Relaxed crystal structures

CsTiI3 (P63/mmc), relaxed in r2SCAN:
{"group": "P6_3/mmc", "cell": {"a": 8.318, "c": 6.829}, "sites": [["Cs", "2c", "1/3", "2/3", 0.25], ["Ti", "2a", 0, 0, 0], ["I", "6h", 0.8362, 0.6724, 0.25]]}

CsNiI3 (P63/mmc), relaxed in r2SCAN:
{"group": "P6_3/mmc", "cell": {"a": 8.119, "c": 6.781}, "sites": [["Cs", "2c", "1/3", "2/3", 0.25], ["Ni", "2a", 0, 0, 0], ["I", "6h", 0.8438, 0.6876, 0.25]]}

CsCrI3 (P63/mmc), relaxed in r2SCAN:
{"group": "P6_3/mmc", "cell": {"a": 8.192, "c": 6.87}, "sites": [["Cs", "2c", "1/3", "2/3", 0.25], ["Cr", "2a", 0, 0, 0], ["I", "6h", 0.8375, 0.675, 0.25]]}

CsCrI3 (C2/c), relaxed in r2SCAN:
{"group": "C2/c", "cell": {"a": 8.278, "b": 14.077, "c": 7.047, "beta": 90.34}, "sites": [["Cs", "4e", 0, 0.3367, 0.25], ["Cr", "4a", 0, 0, 0], ["I", "4e", 0, 0.8455, 0.25], ["I", "8f", 0.2458, 0.0848, 0.2933]]}

CsCrI3 (P63/mmc), relaxed in r2SCAN:
{"group": "P6_3/mmc", "cell": {"a": 8.183, "c": 13.527}, "sites": [["Cs", "2a", 0, 0, 0], ["Cs", "2c", "1/3", "2/3", 0.25], ["Cr", "4f", "1/3", "2/3", 0.6222], ["I", "6g", 0.5, 0, 0], ["I", "6h", 0.8278, 0.6556, 0.25]]}

CsMnCrI6 (Cmcm), relaxed in r2SCAN:
{"group": "Cmcm", "cell": {"a": 7.751, "b": 14.87, "c": 14.004}, "sites": [["Cs", "4c", 0, 0.2834, 0.25], ["Mn", "4c", 0, 0.579, 0.25], ["Cr", "4a", 0, 0, 0], ["I", "8f", 0, 0.1456, 0.6136], ["I", "16h", 0.2427, 0.4083, 0.6072]]}

CsCrTe2 (P63/mmc), relaxed in r2SCAN:
{"group": "P6_3/mmc", "cell": {"a": 4.204, "c": 17.188}, "sites": [["Cs", "2d", "1/3", "2/3", 0.75], ["Cr", "2a", 0, 0, 0], ["Te", "4f", "1/3", "2/3", 0.0827]]}

CsMnCrBr6 (P63/mmc), relaxed in r2SCAN:
{"group": "P6_3/mmc", "cell": {"a": 7.198, "c": 12.63}, "sites": [["Cs", "2d", "1/3", "2/3", 0.75], ["Mn", "2c", "1/3", "2/3", 0.25], ["Cr", "2a", 0, 0, 0], ["Br", "12k", 0.1688, 0.3376, 0.1118]]}
